Relaxed structures: Pm-3m MgAu(100) on I4/mcm Ba3SiO5(001)

5 cells of MgAu(100) on 1 of Ba3SiO5(001), with [02-1] along [100]; the film is strained by −0.3% and −0.3% in the plane and +0.6% along its normal. The learned potential PET-MAD placed the film on the substrate, for up to three pairs of terminations. DFT then relaxed up to 6 Å on each side of the interface, with the rest of the substrate held and the rest of the film rigid, and the same atoms of each slab alone.

The interface (20 Au, 24 Ba, 20 Mg, 40 O and 8 Si atoms), relaxed in r2SCAN+rVV10:
112
Lattice="7.2517 0 0 0 7.2517 0 0 0 50.4" pbc="T T F"
O 7.238 7.24 7.003
Ba 6.087 1.927 7.066
Ba 1.157 5.317 7.062
O 0.989 2.771 8.678
O 6.267 4.454 8.662
O 4.512 1.065 8.771
O 2.743 6.19 8.757
Si 3.626 7.249 9.641
Si 0.001 3.621 9.664
Ba 3.626 3.628 9.736
Ba 0.002 0.002 9.787
O 2.65 0.859 10.674
O 6.375 2.658 10.674
O 0.876 4.599 10.662
O 4.601 6.378 10.668
O 0 0 12.476
Ba 4.944 1.318 12.476
Ba 1.318 2.308 12.476
O 3.626 3.626 12.476
Ba 5.934 4.944 12.476
Ba 2.308 5.934 12.476
O 2.697 0.929 14.303
O 6.323 2.697 14.303
O 0.929 4.555 14.303
O 4.555 6.323 14.303
Ba 0 0 15.286
Si 3.626 0 15.286
Si 0 3.626 15.286
Ba 3.626 3.626 15.286
O 4.555 0.929 16.27
O 0.929 2.697 16.27
O 6.323 4.555 16.27
O 2.697 6.323 16.27
O 0 0 18.097
Ba 2.308 1.318 18.097
Ba 5.934 2.308 18.097
O 3.626 3.626 18.097
Ba 1.318 4.944 18.097
Ba 4.944 5.934 18.097
O 4.555 0.929 19.923
O 0.929 2.697 19.923
O 6.323 4.555 19.923
O 2.697 6.323 19.923
Ba 0 0 20.907
Si 3.626 0 20.907
Si 0 3.626 20.907
Ba 3.626 3.626 20.907
O 2.697 0.929 21.891
O 6.323 2.697 21.891
O 0.929 4.555 21.891
O 4.555 6.323 21.891
Ba 4.955 1.296 23.72
Ba 1.288 2.322 23.724
Ba 5.976 4.948 23.741
Ba 2.312 5.963 23.71
O 7.251 0.005 23.795
O 3.642 3.628 23.772
O 2.677 0.9 25.48
O 6.362 2.726 25.503
O 0.954 4.566 25.518
O 4.543 6.338 25.544
Ba 3.655 3.632 26.282
Ba 0.036 0.023 26.496
Si 3.615 0.034 26.522
Si 0.03 3.641 26.547
O 1.022 2.66 27.404
O 6.285 4.614 27.403
O 4.51 1.04 27.45
O 2.724 6.382 27.553
Ba 4.745 5.564 29.145
Ba 2.592 1.785 29.166
O 3.731 3.675 30.486
Mg 5.063 3.069 31.901
Mg 2.458 4.309 31.928
Mg 3.793 0.103 32.348
Mg 6.619 6.053 32.299
Mg 0.918 1.421 32.362
Au 0.117 3.741 33.398
Au 1.664 6.378 33.594
Au 5.901 1.04 33.7
Au 4.489 5.115 33.746
Au 3.093 2.32 33.805
Mg 6.694 5.941 35.327
Mg 3.773 0.084 35.375
Mg 0.886 1.551 35.36
Mg 5.306 3.066 35.374
Mg 2.282 4.432 35.365
Au 3.1 2.284 36.942
Au 5.968 0.846 36.954
Au 0.167 3.757 36.981
Au 4.498 5.191 36.956
Au 1.595 6.639 36.959
Mg 3.791 0.119 38.561
Mg 0.891 1.569 38.561
Mg 5.242 3.019 38.561
Mg 2.341 4.47 38.561
Mg 6.692 5.92 38.561
Au 5.966 0.843 40.176
Au 3.065 2.293 40.176
Au 0.165 3.743 40.176
Au 4.516 5.194 40.176
Au 1.615 6.644 40.176
Mg 3.786 0.121 41.889
Mg 0.885 1.571 41.889
Mg 5.237 3.021 41.889
Mg 2.336 4.472 41.889
Mg 6.687 5.922 41.889
Au 5.96 0.847 43.362
Au 3.06 2.297 43.362
Au 0.159 3.747 43.362
Au 4.51 5.198 43.362
Au 1.609 6.648 43.362

The strained slab of Pm-3m MgAu(100) alone (20 Au and 20 Mg atoms), relaxed in r2SCAN+rVV10:
40
Lattice="7.2517 0 0 0 7.2517 0 0 0 25.6" pbc="T T F"
Mg 3.828 0.14 7.255
Mg 0.932 1.594 7.257
Mg 5.283 3.043 7.255
Mg 2.384 4.493 7.257
Mg 6.732 5.944 7.252
Au 6.006 0.865 8.713
Au 3.11 2.316 8.72
Au 0.206 3.771 8.716
Au 4.56 5.218 8.722
Au 1.654 6.667 8.721
Mg 3.833 0.142 10.403
Mg 0.93 1.593 10.401
Mg 5.285 3.04 10.401
Mg 2.382 4.493 10.402
Mg 6.733 5.945 10.403
Au 6.008 0.866 12.006
Au 3.107 2.317 12.001
Au 0.207 3.768 12.003
Au 4.559 5.215 12.002
Au 1.657 6.669 12.003
Mg 3.833 0.141 13.625
Mg 0.932 1.591 13.625
Mg 5.283 3.042 13.625
Mg 2.383 4.492 13.625
Mg 6.734 5.942 13.625
Au 6.008 0.865 15.241
Au 3.107 2.315 15.241
Au 0.206 3.766 15.241
Au 4.557 5.216 15.241
Au 1.657 6.666 15.241
Mg 3.828 0.143 16.953
Mg 0.927 1.593 16.953
Mg 5.278 3.044 16.953
Mg 2.377 4.494 16.953
Mg 6.729 5.944 16.953
Au 6.002 0.869 18.426
Au 3.101 2.319 18.426
Au 0.201 3.77 18.426
Au 4.552 5.22 18.426
Au 1.651 6.67 18.426

The interface (20 Au, 24 Ba, 20 Mg, 40 O and 8 Si atoms), relaxed in r2SCAN+rVV10:
112
Lattice="7.2517 0 0 0 7.2517 0 0 0 50.4" pbc="T T F"
Ba 6.087 1.927 7.217
Ba 1.157 5.317 7.213
O 7.238 7.24 7.154
O 0.989 2.771 8.829
O 6.267 4.454 8.813
O 4.512 1.065 8.921
O 2.743 6.19 8.908
Si 0.001 3.621 9.815
Si 3.626 7.249 9.792
Ba 0.002 0.002 9.938
Ba 3.626 3.628 9.886
O 2.65 0.859 10.825
O 6.375 2.658 10.825
O 0.876 4.599 10.813
O 4.601 6.378 10.819
O 0 0 12.627
Ba 4.944 1.318 12.627
Ba 1.318 2.308 12.627
O 3.626 3.626 12.627
Ba 5.934 4.944 12.627
Ba 2.308 5.934 12.627
O 2.697 0.929 14.454
O 6.323 2.697 14.454
O 0.929 4.555 14.454
O 4.555 6.323 14.454
Ba 0 0 15.437
Si 3.626 0 15.437
Si 0 3.626 15.437
Ba 3.626 3.626 15.437
O 4.555 0.929 16.421
O 0.929 2.697 16.421
O 6.323 4.555 16.421
O 2.697 6.323 16.421
O 0 0 18.247
Ba 2.308 1.318 18.247
Ba 5.934 2.308 18.247
O 3.626 3.626 18.247
Ba 1.318 4.944 18.247
Ba 4.944 5.934 18.247
O 4.555 0.929 20.074
O 0.929 2.697 20.074
O 6.323 4.555 20.074
O 2.697 6.323 20.074
Ba 0 0 21.058
Si 3.626 0 21.058
Si 0 3.626 21.058
Ba 3.626 3.626 21.058
O 2.697 0.929 22.041
O 6.323 2.697 22.041
O 0.929 4.555 22.041
O 4.555 6.323 22.041
Ba 4.939 1.31 23.876
Ba 1.299 2.324 23.894
O 3.626 3.626 23.907
Ba 5.954 4.929 23.894
Ba 2.313 5.943 23.876
O 0 0 23.964
O 2.749 0.965 25.668
O 6.296 2.741 25.667
O 0.958 4.512 25.667
O 4.502 6.287 25.667
Ba 3.626 3.628 26.543
Ba 0.001 0.001 26.614
Si 3.626 0 26.672
Si 0.001 3.627 26.7
O 0.945 2.599 27.552
O 6.309 4.655 27.551
O 4.593 0.872 27.663
O 2.662 6.38 27.664
Ba 2.432 1.581 29.286
Ba 4.825 5.674 29.287
O 3.63 3.627 29.94
Au 5.08 0.717 32.002
Au 3.633 3.631 31.999
Au 2.192 6.547 32.003
Au 0.601 2.208 32.06
Au 6.672 5.064 32.058
Mg 0.011 0.009 33.545
Mg 2.881 1.458 33.499
Mg 4.392 5.807 33.498
Mg 5.764 2.93 33.554
Mg 1.507 4.339 33.558
Au 3.637 3.634 35.073
Au 5.087 0.695 35.192
Au 0.701 2.183 35.221
Au 6.572 5.086 35.221
Au 2.186 6.573 35.193
Mg 0.011 0.008 36.804
Mg 2.918 1.483 36.77
Mg 5.788 2.913 36.778
Mg 1.485 4.356 36.778
Mg 4.355 5.786 36.769
Au 5.087 0.734 38.392
Au 0.736 2.184 38.392
Au 3.637 3.634 38.392
Au 6.537 5.085 38.392
Au 2.186 6.535 38.392
Mg 0.009 0.009 40.003
Mg 2.91 1.46 40.003
Mg 5.81 2.91 40.003
Mg 1.459 4.36 40.003
Mg 4.36 5.811 40.003
Au 5.084 0.734 41.703
Au 0.733 2.185 41.703
Au 3.634 3.635 41.703
Au 6.535 5.085 41.703
Au 2.183 6.536 41.703
Mg 0.005 0.01 43.188
Mg 2.905 1.46 43.188
Mg 5.806 2.911 43.188
Mg 1.455 4.361 43.188
Mg 4.356 5.812 43.188

The strained slab of Pm-3m MgAu(100) alone (20 Au and 20 Mg atoms), relaxed in r2SCAN+rVV10:
40
Lattice="7.2517 0 0 0 7.2517 0 0 0 25.6" pbc="T T F"
Au 5.084 0.755 7.229
Au 0.741 2.19 7.227
Au 3.644 3.614 7.228
Au 6.518 5.077 7.225
Au 2.212 6.541 7.224
Mg 0.016 0.009 8.704
Mg 2.914 1.458 8.715
Mg 5.817 2.91 8.715
Mg 1.464 4.364 8.705
Mg 4.366 5.809 8.71
Au 5.088 0.728 10.421
Au 0.741 2.188 10.418
Au 3.641 3.638 10.421
Au 6.547 5.082 10.418
Au 2.188 6.537 10.421
Mg 0.016 0.009 12.003
Mg 2.916 1.46 12.005
Mg 5.818 2.908 12.004
Mg 1.467 4.361 12.005
Mg 4.368 5.809 12.005
Au 5.094 0.734 13.627
Au 0.743 2.184 13.627
Au 3.643 3.635 13.627
Au 6.544 5.085 13.627
Au 2.193 6.535 13.627
Mg 0.016 0.01 15.238
Mg 2.916 1.46 15.238
Mg 5.817 2.91 15.238
Mg 1.466 4.361 15.238
Mg 4.367 5.811 15.238
Au 5.091 0.735 16.938
Au 0.74 2.185 16.938
Au 3.64 3.635 16.938
Au 6.541 5.086 16.938
Au 2.19 6.536 16.938
Mg 0.011 0.011 18.423
Mg 2.912 1.461 18.423
Mg 5.812 2.911 18.423
Mg 1.462 4.362 18.423
Mg 4.362 5.812 18.423
